Relaxed structures from a DFT study of one Cs atom on free-standing monolayer 1H-MoS2 with O in place of one S of the upper face

They can include metastable forms and reference structures, such as a clean host or a free molecule. Learned potentials proposed many of the starting structures, and made any amorphous part.

A slab (CsMo27OS53, net moment 1 μB), relaxed in r2SCAN+rVV10:
82
Lattice="14.2758 8.2421 0 -14.2758 8.2421 0 0 0 17" pbc="T T F"
S -0.003 0.023 5.76
S -1.602 2.771 5.915
S 1.6 2.774 5.918
S -9.513 5.513 5.949
S -0.002 5.526 5.949
S 9.507 5.512 5.949
S -11.095 8.274 5.919
S 11.093 8.276 5.915
S -1.583 13.743 5.917
S 1.581 13.746 5.918
S -4.769 2.774 5.96
S 4.766 2.776 5.959
S -6.346 5.518 5.971
S -3.177 5.516 5.966
S 3.177 5.515 5.965
S 6.344 5.52 5.97
S -7.931 8.27 5.966
S -4.761 8.264 5.976
S -1.589 8.262 5.97
S 1.589 8.264 5.97
S 4.757 8.265 5.976
S 7.929 8.268 5.966
S -6.344 11.008 5.97
S -3.17 11.008 5.965
S -0.003 11.001 5.959
S 3.167 11.008 5.966
S 6.343 11.011 5.971
Mo -1.532 0.906 7.406
Mo 1.526 0.904 7.408
Mo -0.001 14.741 7.407
Mo -6.347 3.686 7.523
Mo -3.168 3.671 7.507
Mo -0.004 3.669 7.474
Mo 3.17 3.673 7.506
Mo 6.346 3.686 7.522
Mo -11.119 6.44 7.475
Mo -7.94 6.435 7.517
Mo -4.759 6.429 7.527
Mo -1.586 6.424 7.516
Mo 1.586 6.424 7.516
Mo 4.757 6.43 7.527
Mo 7.937 6.436 7.516
Mo 11.115 6.442 7.474
Mo -9.532 9.187 7.507
Mo -6.349 9.181 7.527
Mo -3.171 9.182 7.527
Mo -0.001 9.178 7.522
Mo 3.169 9.182 7.526
Mo 6.347 9.181 7.527
Mo 9.531 9.182 7.507
Mo -4.752 11.93 7.516
Mo -1.578 11.935 7.506
Mo 1.572 11.936 7.507
Mo 4.751 11.933 7.517
O -0.005 0.024 8.477
S -1.553 2.7 9.021
S 1.553 2.703 9.019
S -11.18 8.269 9.021
S 11.179 8.269 9.021
S -1.546 13.82 9.019
S 1.543 13.822 9.021
S -4.751 2.764 9.066
S 4.748 2.767 9.067
S -9.547 5.533 9.056
S -6.353 5.518 9.076
S -3.165 5.498 9.07
S -0.002 5.486 9.054
S 3.165 5.498 9.071
S 6.353 5.52 9.076
S 9.542 5.532 9.054
S -7.951 8.269 9.07
S -4.761 8.264 9.08
S -1.585 8.255 9.076
S 1.584 8.257 9.075
S 4.757 8.265 9.08
S 7.95 8.266 9.07
S -6.34 11.016 9.075
S -3.16 11.026 9.071
S -0.004 11.021 9.067
S 3.158 11.026 9.07
S 6.339 11.018 9.076
Cs 0.011 0.015 11.24

A slab (CsMo27OS53, net moment 1 μB), relaxed in r2SCAN+rVV10:
82
Lattice="14.2758 8.2421 0 -14.2758 8.2421 0 0 0 17" pbc="T T F"
Cs -0.002 14.41 5.475
S -0.005 0.017 8.212
S -1.607 2.744 8.365
S 1.597 2.745 8.365
S 4.762 2.753 8.403
S -9.513 5.492 8.399
S -6.35 5.494 8.415
S -3.18 5.491 8.408
S -0.005 5.497 8.394
S 3.17 5.491 8.408
S 6.339 5.494 8.415
S 9.502 5.492 8.399
S -7.933 8.243 8.411
S -4.765 8.239 8.42
S -1.596 8.235 8.413
S 1.586 8.235 8.413
S 4.754 8.239 8.42
S 7.922 8.243 8.411
S -11.102 8.255 8.366
S 11.092 8.255 8.366
S -6.349 10.986 8.417
S -3.177 10.982 8.412
S -0.005 10.976 8.401
S 3.166 10.982 8.412
S 6.338 10.986 8.417
S 9.503 10.995 8.403
S -1.599 13.72 8.385
S 1.589 13.721 8.385
Mo 1.526 0.883 9.866
Mo -3.172 3.648 9.949
Mo -0.006 3.641 9.921
Mo 3.161 3.648 9.949
Mo -11.115 6.427 9.928
Mo 11.104 6.427 9.928
Mo 12.739 9.125 9.866
Mo -9.537 9.161 9.949
Mo 9.526 9.16 9.949
Mo -0.005 14.731 9.867
Mo 6.34 3.662 9.967
Mo -7.941 6.411 9.963
Mo -4.762 6.404 9.971
Mo -1.591 6.398 9.959
Mo 1.581 6.397 9.959
Mo 4.751 6.404 9.971
Mo 7.931 6.411 9.963
Mo -6.352 9.156 9.971
Mo -3.177 9.156 9.97
Mo -0.005 9.151 9.962
Mo 3.166 9.156 9.97
Mo 6.342 9.157 9.971
Mo -4.758 11.908 9.964
Mo -1.582 11.902 9.953
Mo 1.571 11.902 9.954
Mo 4.747 11.909 9.964
Mo 7.925 11.904 9.967
O -0.005 0.005 10.923
S -1.561 2.677 11.469
S 1.551 2.678 11.469
S 4.741 2.741 11.511
S -9.547 5.511 11.505
S -6.355 5.493 11.522
S -3.168 5.472 11.515
S -0.005 5.46 11.499
S 3.157 5.472 11.515
S 6.345 5.493 11.522
S 9.536 5.511 11.505
S -7.955 8.244 11.516
S -4.764 8.239 11.525
S -1.589 8.229 11.518
S 1.579 8.229 11.518
S 4.753 8.24 11.525
S 7.945 8.244 11.516
S -11.182 8.252 11.473
S 11.172 8.252 11.472
S -6.347 10.992 11.521
S -3.165 10.999 11.518
S -0.006 10.994 11.513
S 3.155 10.999 11.518
S 6.336 10.992 11.521
S 9.524 10.983 11.511
S -1.55 13.795 11.465
S 1.539 13.795 11.465

A slab (CsMo27OS53, net moment 1 μB), relaxed in r2SCAN+rVV10:
82
Lattice="14.2758 8.2421 0 -14.2758 8.2421 0 0 0 17" pbc="T T F"
Cs -0.005 3.666 5.506
S 0 16.471 8.181
S -11.103 8.241 8.339
S 11.101 8.24 8.342
S -1.581 13.718 8.338
S 1.577 13.716 8.337
S -1.616 2.726 8.352
S 1.612 2.723 8.351
S -6.352 5.491 8.386
S -3.182 5.488 8.379
S -0.001 5.51 8.378
S 3.178 5.489 8.38
S 6.349 5.489 8.387
S -7.936 8.238 8.383
S -4.764 8.24 8.391
S -1.594 8.24 8.387
S 1.591 8.238 8.387
S 4.762 8.239 8.391
S 7.933 8.239 8.383
S -9.508 10.987 8.378
S -6.346 10.983 8.387
S -3.172 10.982 8.381
S 0 10.974 8.374
S 3.169 10.982 8.38
S 6.342 10.98 8.386
S 9.505 10.987 8.376
S -4.763 13.727 8.368
S 4.762 13.726 8.367
Mo -12.754 9.101 9.84
Mo 12.755 9.1 9.842
Mo -0.001 14.713 9.836
Mo -3.178 3.647 9.924
Mo 0 3.636 9.892
Mo 3.171 3.646 9.925
Mo -7.943 6.407 9.933
Mo -4.763 6.403 9.939
Mo -1.597 6.401 9.934
Mo 1.592 6.401 9.934
Mo 4.761 6.402 9.939
Mo 7.941 6.406 9.933
Mo -9.539 9.151 9.923
Mo -6.353 9.153 9.941
Mo -3.174 9.157 9.941
Mo -0.001 9.151 9.937
Mo 3.171 9.156 9.941
Mo 6.35 9.153 9.941
Mo 9.534 9.155 9.924
Mo -7.93 11.899 9.939
Mo -4.754 11.904 9.934
Mo -1.577 11.909 9.921
Mo 1.576 11.908 9.92
Mo 4.751 11.903 9.933
Mo 7.927 11.899 9.938
Mo -3.156 14.652 9.896
Mo 3.155 14.653 9.894
O 0.002 16.469 10.905
S -1.558 2.671 11.436
S 1.553 2.668 11.437
S -11.183 8.236 11.445
S 11.179 8.237 11.444
S -1.543 13.788 11.441
S 1.54 13.787 11.439
S -6.356 5.491 11.491
S -3.172 5.471 11.488
S -0.001 5.458 11.467
S 3.167 5.472 11.488
S 6.353 5.49 11.491
S -7.956 8.237 11.487
S -4.763 8.238 11.494
S -1.589 8.232 11.491
S 1.586 8.231 11.492
S 4.761 8.237 11.494
S 7.952 8.239 11.487
S -9.528 10.976 11.484
S -6.343 10.988 11.493
S -3.161 10.999 11.487
S 0 10.997 11.482
S 3.158 11 11.487
S 6.339 10.987 11.492
S 9.526 10.978 11.485
S -4.73 13.746 11.475
S 4.729 13.745 11.474

A slab (CsMo27OS53, net moment 1 μB), relaxed in r2SCAN+rVV10:
82
Lattice="14.2758 8.2421 0 -14.2758 8.2421 0 0 0 17" pbc="T T F"
Cs 12.48 9.272 5.474
S 0.014 16.464 8.212
S 1.6 2.734 8.366
S -1.597 2.75 8.385
S -6.349 5.49 8.414
S -3.18 5.486 8.412
S 0.002 5.492 8.4
S 3.174 5.485 8.412
S 6.342 5.485 8.417
S -11.098 8.245 8.365
S -7.933 8.234 8.409
S -4.761 8.232 8.42
S -1.59 8.23 8.417
S 1.585 8.23 8.416
S 4.755 8.231 8.42
S 7.924 8.234 8.412
S 11.085 8.231 8.385
S -9.509 10.982 8.403
S -6.346 10.977 8.416
S -3.174 10.973 8.412
S 0 10.967 8.403
S 3.167 10.976 8.409
S 6.335 10.976 8.414
S 9.505 10.984 8.401
S -4.766 13.718 8.399
S -1.579 13.713 8.366
S 1.575 13.712 8.366
S 4.76 13.723 8.394
Mo 0.011 3.638 9.928
Mo 3.167 3.637 9.95
Mo -12.746 9.114 9.866
Mo -9.534 9.148 9.949
Mo 12.757 9.106 9.867
Mo -1.577 11.904 9.95
Mo 1.576 11.905 9.949
Mo -3.156 14.637 9.928
Mo -0.001 14.705 9.867
Mo 3.153 14.652 9.921
Mo -3.181 3.644 9.954
Mo -7.943 6.404 9.96
Mo -4.761 6.398 9.971
Mo -1.588 6.391 9.964
Mo 1.584 6.394 9.964
Mo 4.756 6.397 9.971
Mo 7.936 6.401 9.964
Mo -6.352 9.147 9.971
Mo -3.173 9.148 9.971
Mo -0.002 9.146 9.967
Mo 6.343 9.147 9.97
Mo 3.167 9.15 9.971
Mo 9.519 9.156 9.954
Mo -7.933 11.894 9.967
Mo -4.756 11.897 9.963
Mo 4.747 11.9 9.96
Mo 7.924 11.896 9.962
O 0.004 16.469 10.923
S -1.558 2.67 11.466
S 1.557 2.666 11.473
S -6.358 5.487 11.518
S -3.171 5.466 11.519
S 0.002 5.453 11.506
S 3.164 5.465 11.516
S 6.348 5.484 11.522
S -11.18 8.238 11.469
S -7.956 8.233 11.516
S -4.761 8.231 11.526
S -1.587 8.226 11.522
S 1.582 8.226 11.522
S 4.756 8.231 11.526
S 7.945 8.236 11.518
S 11.174 8.237 11.466
S -9.529 10.97 11.511
S -6.344 10.983 11.522
S -3.162 10.993 11.516
S 0 10.991 11.511
S 3.157 10.997 11.516
S 6.334 10.985 11.518
S 9.521 10.975 11.513
S -4.733 13.737 11.506
S 4.728 13.742 11.5
S -1.542 13.783 11.473
S 1.54 13.785 11.469

A slab (CsMo27OS53, net moment 1 μB), relaxed in r2SCAN+rVV10:
82
Lattice="14.2758 8.2421 0 -14.2758 8.2421 0 0 0 17" pbc="T T F"
Cs 0.011 2.154 5.479
S -0.003 16.467 8.209
S -1.617 2.742 8.382
S 1.615 2.745 8.385
S -6.35 5.492 8.414
S -3.182 5.492 8.409
S -0.001 5.497 8.39
S 3.182 5.492 8.407
S 6.349 5.495 8.413
S -11.1 8.247 8.367
S -7.933 8.243 8.409
S -4.764 8.239 8.417
S -1.591 8.235 8.41
S 1.59 8.238 8.41
S 4.76 8.241 8.417
S 7.931 8.241 8.408
S 11.097 8.249 8.362
S -9.505 10.993 8.403
S -6.343 10.983 8.412
S -3.172 10.982 8.404
S -0.003 10.974 8.397
S 3.169 10.982 8.406
S 6.341 10.986 8.413
S 9.502 10.991 8.405
S -4.765 13.729 8.392
S -1.58 13.717 8.362
S 1.578 13.719 8.363
S 4.759 13.73 8.393
Mo -0.004 3.644 9.923
Mo -12.754 9.109 9.868
Mo 12.747 9.111 9.865
Mo -9.533 9.16 9.95
Mo 9.533 9.155 9.949
Mo -1.579 11.908 9.943
Mo 1.573 11.91 9.945
Mo -3.157 14.657 9.918
Mo -0.002 14.711 9.863
Mo 3.152 14.655 9.92
Mo -3.178 3.651 9.954
Mo 3.181 3.653 9.953
Mo -7.943 6.409 9.96
Mo -4.763 6.405 9.968
Mo -1.588 6.399 9.956
Mo 1.588 6.399 9.956
Mo 4.76 6.406 9.968
Mo 7.941 6.41 9.959
Mo -6.35 9.155 9.968
Mo -3.172 9.156 9.966
Mo -0.002 9.152 9.96
Mo 3.17 9.157 9.966
Mo 6.348 9.156 9.968
Mo -7.927 11.903 9.964
Mo -4.752 11.905 9.957
Mo 4.75 11.907 9.959
Mo 7.926 11.902 9.966
O -0.006 16.474 10.923
S -1.558 2.672 11.467
S 1.559 2.677 11.464
S -6.356 5.493 11.519
S -3.168 5.477 11.515
S -0.002 5.461 11.496
S 3.168 5.477 11.515
S 6.355 5.495 11.518
S -11.18 8.242 11.467
S -7.954 8.242 11.513
S -4.762 8.24 11.521
S -1.585 8.23 11.515
S 1.584 8.232 11.514
S 4.758 8.241 11.521
S 7.953 8.24 11.513
S 11.179 8.241 11.468
S -9.525 10.981 11.513
S -6.338 10.99 11.518
S -3.159 11.001 11.511
S -0.004 10.997 11.505
S 3.156 11.001 11.511
S 6.337 10.992 11.519
S 9.522 10.979 11.512
S -4.73 13.748 11.498
S 4.725 13.749 11.5
S -1.544 13.787 11.464
S 1.54 13.79 11.466
